Relaxed surfaces of V2C (Pnma)

Miller indices refer to the conventional cell with roughly a = 10.0 Å, b = 2.9 Å, c = 4.5 Å. A slab's termination, or an adsorbate's site, needn't be the most stable one. Unless it was free, the lattice is the bulk crystal's, which may come from another functional.

A (101) slab (12 C and 24 V atoms), relaxed in r2SCAN:
36
Lattice="2.8521 0 0 0 11.009 0 0 0 26.6767" pbc="T T F"
V 2.139 8.89 7.401
V 2.139 1.716 8.143
V 0.713 6.526 8.42
C 0.713 3 8.608
C 0.713 8.481 8.643
V 0.713 10.492 8.963
V 2.139 4.133 9.411
C 2.139 6.183 9.723
C 2.139 0.658 9.771
V 2.139 8.226 10.058
V 0.713 1.895 10.485
V 0.713 5.969 11.114
V 2.139 10.57 11.437
V 2.139 3.657 12.12
V 0.713 8.326 12.493
C 0.713 4.868 12.845
C 0.713 10.341 12.807
V 0.713 1.361 13.076
V 2.139 6.039 13.6
C 2.139 2.532 13.831
C 2.139 8.068 13.87
V 2.139 10.082 14.184
V 0.713 3.742 14.557
V 0.713 7.838 15.24
V 2.139 1.43 15.563
V 2.139 5.505 16.191
V 0.713 10.182 16.619
C 0.713 6.742 16.905
C 0.713 1.217 16.953
V 0.713 3.267 17.266
V 2.139 7.916 17.714
C 2.139 9.927 18.034
C 2.139 4.4 18.068
V 2.139 0.873 18.257
V 0.713 5.684 18.533
V 0.713 9.518 19.276

A (201) slab (16 C and 32 V atoms), relaxed in r2SCAN:
48
Lattice="2.8521 0 0 0 13.5016 0 0 0 29.147" pbc="T T F"
V 2.139 12.003 7.401
V 0.713 0.732 8.445
C 2.139 2.125 8.596
C 0.713 12.226 8.677
V 0.713 3.378 9.135
V 0.713 10.273 9.055
V 2.139 5.645 10.131
V 2.139 12.373 10.095
C 0.713 7.024 10.228
C 2.139 10.316 10.401
V 2.139 1.48 10.662
V 2.139 8.289 10.734
V 0.713 3.703 11.641
V 0.713 10.564 11.787
C 0.713 1.691 12.041
C 2.139 5.065 12.03
V 0.713 6.452 12.367
V 0.713 13.193 12.394
V 2.139 1.881 13.434
V 2.139 8.653 13.423
C 0.713 10.022 13.764
C 2.139 13.379 13.791
V 2.139 4.515 13.978
V 2.139 11.364 14.149
V 0.713 6.736 14.998
V 0.713 0.084 15.169
C 0.713 4.721 15.356
C 2.139 8.078 15.383
V 0.713 2.718 15.713
V 0.713 9.447 15.724
V 2.139 4.907 16.753
V 2.139 11.648 16.78
C 2.139 2.908 17.106
C 0.713 13.036 17.117
V 2.139 7.536 17.36
V 2.139 0.895 17.506
V 0.713 9.811 18.413
V 0.713 3.118 18.485
C 0.713 7.784 18.746
C 2.139 11.076 18.919
V 0.713 12.455 19.016
V 0.713 5.727 19.052
V 2.139 1.221 20.012
V 2.139 7.827 20.092
C 2.139 5.874 20.47
C 0.713 2.474 20.551
V 2.139 3.866 20.702
V 0.713 6.098 21.746

A (011) slab (20 C and 40 V atoms), relaxed in r2SCAN:
60
Lattice="5.3385 0 0 0 10.0415 0 0 0 26.5156" pbc="T T F"
V 2.614 7.099 7.629
V 5.283 7.963 7.629
C 0.859 6.19 7.774
C 3.528 8.873 7.774
V 4.504 5.473 8.51
V 1.835 9.589 8.51
V 4.393 0.396 8.629
V 1.724 4.625 8.629
C 2.682 1.339 8.892
C 0.013 3.682 8.892
V 0.96 2.046 9.558
V 3.629 2.974 9.558
V 1.056 7.078 9.717
V 3.725 7.984 9.717
C 4.647 6.276 10.317
C 1.978 8.786 10.317
V 2.888 5.477 10.846
V 0.219 9.585 10.846
V 2.883 0.461 10.869
V 0.214 4.559 10.869
C 1.126 1.269 11.412
C 3.796 3.751 11.412
V 4.705 2.016 11.972
V 2.036 3.004 11.972
V 4.854 7.039 12.129
V 2.185 8.023 12.129
C 3.098 6.287 12.696
C 0.429 8.776 12.696
V 1.331 0.469 13.254
V 4 4.552 13.254
V 1.349 5.49 13.262
V 4.019 9.573 13.262
C 4.92 1.266 13.819
C 2.251 3.755 13.819
V 3.164 2.019 14.386
V 0.495 3.002 14.386
V 3.314 7.037 14.544
V 0.644 8.025 14.544
C 1.554 6.29 15.104
C 4.223 8.772 15.104
V 5.136 5.482 15.647
V 2.466 9.58 15.647
V 5.131 0.457 15.67
V 2.461 4.564 15.67
C 3.371 1.256 16.199
C 0.702 3.765 16.199
V 1.624 2.057 16.799
V 4.293 2.964 16.799
V 1.721 7.067 16.958
V 4.39 7.995 16.958
C 5.336 6.359 17.623
C 2.667 8.703 17.623
V 3.625 5.416 17.887
V 0.956 9.646 17.887
V 3.514 0.452 18.006
V 0.845 4.569 18.006
C 1.821 1.169 18.742
C 4.49 3.852 18.742
V 0.066 2.078 18.886
V 2.735 2.942 18.886

A (001) slab (12 C and 24 V atoms), relaxed in r2SCAN:
36
Lattice="2.8521 0 0 0 10.0415 0 0 0 28.2839" pbc="T T F"
V 0.713 7.96 7.44
V 2.139 0.381 7.493
C 0.713 1.341 8.447
C 2.139 8.741 8.487
V 2.139 7.056 9.56
V 2.139 2.006 9.658
V 0.713 4.639 9.682
V 0.713 9.562 9.659
C 2.139 3.766 10.728
C 0.713 6.289 10.749
V 0.713 8.016 11.817
V 2.139 0.473 11.891
V 0.713 3 11.929
V 2.139 5.471 11.901
C 0.713 1.275 13.044
C 2.139 8.782 12.978
V 0.713 4.562 14.146
V 2.139 7.054 14.072
V 0.713 9.583 14.138
V 2.139 2.033 14.212
C 0.713 6.296 15.239
C 2.139 3.761 15.306
V 2.139 0.45 16.383
V 2.139 5.494 16.393
V 0.713 8.021 16.355
V 0.713 2.996 16.467
C 0.713 1.268 17.535
C 2.139 8.786 17.555
V 0.713 4.541 18.625
V 2.139 7.027 18.625
V 0.713 9.659 18.601
V 2.139 2.035 18.724
C 2.139 3.72 19.797
C 0.713 6.362 19.836
V 0.713 2.939 20.844
V 2.139 5.402 20.791

A (301) slab (16 C and 32 V atoms), relaxed in r2SCAN:
48
Lattice="2.8521 0 0 0 16.8558 0 0 0 24.7292" pbc="T T F"
V 2.139 2.589 7.424
V 2.139 16.854 7.531
C 2.139 6.491 7.863
V 0.713 5.099 7.993
V 0.713 7.842 8.146
C 2.139 15.033 8.081
C 0.713 11.728 8.53
C 0.713 3.155 8.636
V 2.139 10.323 8.665
V 2.139 13.094 8.752
V 0.713 15.418 9.333
V 0.713 1.256 9.428
V 2.139 3.605 9.99
V 2.139 6.277 10.017
V 0.713 8.678 10.52
C 2.139 10.1 10.63
V 0.713 11.533 10.691
C 2.139 1.72 10.776
C 0.713 6.78 11.321
V 2.139 13.872 11.32
C 0.713 15.284 11.38
V 2.139 16.668 11.498
V 0.713 2.21 12.078
V 0.713 4.892 12.085
V 2.139 7.249 12.644
V 2.139 9.931 12.651
V 0.713 12.329 13.231
C 2.139 13.713 13.349
C 2.139 5.36 13.408
V 0.713 15.125 13.409
V 2.139 0.608 14.038
C 0.713 10.42 13.953
C 0.713 2.04 14.099
V 2.139 3.463 14.21
V 0.713 5.864 14.712
V 0.713 8.536 14.74
V 2.139 10.884 15.302
V 2.139 13.578 15.396
V 0.713 15.902 15.977
V 0.713 1.818 16.064
C 2.139 8.986 16.094
C 2.139 0.413 16.199
V 2.139 4.299 16.583
C 0.713 13.963 16.648
V 2.139 7.042 16.736
C 0.713 5.65 16.866
V 0.713 12.143 17.198
V 0.713 9.552 17.305

A (102) slab (20 C and 40 V atoms), relaxed in r2SCAN with the first 26 atoms held:
60
Lattice="2.8521 0 0 0 20.5839 0 0 0 27.2957" pbc="T T F"
V 2.139 4.218 11.424
C 0.713 8.598 11.452
V 2.139 12.975 11.683
V 0.713 1.769 11.871
C 2.139 6.146 12.102
V 0.713 10.526 12.129
V 2.139 19.863 12.344
C 0.713 14.012 12.647
V 2.139 8.073 12.767
V 0.713 17.458 12.988
C 2.139 11.518 13.108
V 0.713 5.668 13.411
V 2.139 15.005 13.626
C 0.713 19.385 13.653
V 2.139 3.178 13.884
V 0.713 12.556 14.072
V 0.713 0.729 14.331
C 2.139 16.933 14.304
V 2.139 10.066 14.545
C 0.713 4.215 14.849
V 2.139 18.859 14.968
V 0.713 7.661 15.19
C 2.139 1.721 15.31
V 0.713 16.455 15.613
V 2.139 5.208 15.827
C 0.713 9.587 15.855
V 2.139 11.95 7.409
V 0.713 9.534 7.862
C 0.713 13.089 8.138
V 2.139 19.023 8.077
V 0.713 16.523 8.641
C 2.139 10.507 8.73
V 2.139 13.987 9.189
C 0.713 18.399 9.226
V 2.139 2.163 9.609
V 0.713 11.553 9.708
C 2.139 15.934 9.857
V 0.713 20.325 9.894
V 2.139 9.073 10.128
C 0.713 3.307 10.357
V 2.139 17.881 10.57
V 0.713 6.724 10.847
C 2.139 0.712 10.927
V 0.713 15.461 11.188
V 2.139 13.946 16.03
V 0.713 2.784 16.197
C 2.139 7.129 16.516
V 0.713 11.526 16.598
V 2.139 0.259 16.774
C 0.713 14.998 16.987
V 2.139 9.016 17.091
V 0.713 18.419 17.357
C 2.139 12.465 17.624
V 0.713 6.54 17.678
V 2.139 15.97 18.019
C 0.713 20.468 18.107
V 0.713 13.617 18.357
C 2.139 17.872 18.677
V 2.139 19.752 19.256
V 0.713 17.342 19.862

A (111) slab (20 C and 40 V atoms), relaxed in r2SCAN with the first 20 atoms held:
60
Lattice="5.3385 0 0 1.5237 10.3269 0 0 0 25.8661" pbc="T T F"
V 2.023 1.24 10.929
V 5.54 7.902 11.344
V 2.856 8.812 11.553
V 4.85 5.147 11.969
V 2.18 6.099 12.197
C 6.446 9.455 12.305
C 3.097 4.279 12.356
V 4.002 2.459 12.507
V 1.347 3.365 12.734
C 2.253 1.545 12.886
C 5.766 6.696 12.936
V 4.693 10.052 13.044
V 0.5 0.677 13.273
V 4.017 7.339 13.688
V 1.333 8.249 13.897
V 3.326 4.584 14.313
V 5.995 5.536 14.541
C 4.922 8.892 14.65
C 1.573 3.716 14.7
V 2.478 1.896 14.852
C 0.826 5.304 7.527
V 2.578 6.194 7.612
C 2.515 0.605 7.733
V 5.228 7.065 7.73
V 1.689 3.584 7.961
C 5.308 2.652 8.053
V 4.466 4.476 8.107
C 3.471 7.873 8.142
V 0.793 0.87 8.398
V 3.589 1.87 8.605
V 1.771 8.393 9.041
V 4.353 9.448 9.01
V 1.054 5.721 9.633
V 3.755 6.662 9.854
C 2.645 9.99 9.936
C 4.634 4.827 10.038
V 5.554 3.008 10.186
V 2.876 3.931 10.383
C 3.783 2.106 10.563
C 1.969 7.251 10.615
V 4.689 0.289 10.679
V 5.156 2.793 15.063
C 0.726 0.984 15.225
C 4.223 6.115 15.257
V 3.16 9.48 15.4
V 4.313 0.068 15.657
V 2.472 6.791 16.013
V 5.117 7.66 16.194
V 1.77 4.04 16.691
V 4.436 4.941 16.889
C 3.378 8.325 16.998
V 0.918 1.353 17.16
C 5.379 3.171 17.162
V 3.668 2.186 17.251
C 2.697 5.502 17.745
V 1.616 8.979 17.663
V 4.392 9.866 17.747
C 4.591 0.484 17.751
V 6.248 6.391 17.973
V 3.645 7.057 18.433

A (211) slab (20 C and 40 V atoms), relaxed in r2SCAN:
60
Lattice="5.3385 0 0 -2.291 11.1393 0 0 0 25.3905" pbc="T T F"
C -0.222 7.689 7.443
C -0.092 1.574 8.173
C 0.766 4.304 8.206
V 3.427 8.129 8.173
V -1.422 11.01 8.271
V 1.68 2.52 8.352
V 2.503 5.161 8.434
V 3.534 0.655 8.559
V 4.439 3.352 8.593
V -0.075 6.129 8.567
V 0.652 8.914 8.606
C 3.505 6.624 9.4
C -1.114 9.4 9.395
V 0.185 1.507 10.334
V 1.729 7.099 10.306
V 2.437 9.876 10.259
V 1.032 4.283 10.354
C 3.762 0.53 10.499
C 4.609 3.33 10.557
V 2.857 2.36 10.72
V 3.702 5.151 10.749
V -0.953 7.906 10.74
V -0.283 10.751 10.685
C 1.949 5.566 11.629
C 2.641 8.393 11.593
V 0.891 8.812 12.448
V 3.998 0.464 12.484
V -0.495 3.195 12.516
V 0.207 6.022 12.506
C 3.092 2.27 12.725
C -0.033 10.615 12.665
V 1.352 1.282 12.907
V 2.167 4.074 12.942
V 2.852 6.864 12.884
V -1.786 9.69 12.875
C 0.417 4.493 13.797
C 1.109 7.32 13.761
V -0.643 7.735 14.642
V 3.341 2.135 14.706
V 4.011 4.98 14.65
V 0.201 10.525 14.67
C -1.551 9.556 14.834
C 1.587 1.216 14.891
V 2.027 8.603 15.037
V 5.165 0.239 15.057
V 0.621 3.01 15.131
V 1.329 5.787 15.085
C 4.172 3.485 15.995
C -0.447 6.262 15.991
V 1.815 1.092 16.832
V 2.406 3.972 16.784
V 3.133 6.756 16.824
V -1.381 9.533 16.798
V 0.555 7.725 16.956
V 1.378 10.366 17.039
V 4.48 1.876 17.119
C 0.103 0.172 17.218
V -0.369 4.756 17.217
C 2.292 8.581 17.185
C 3.28 5.197 17.948
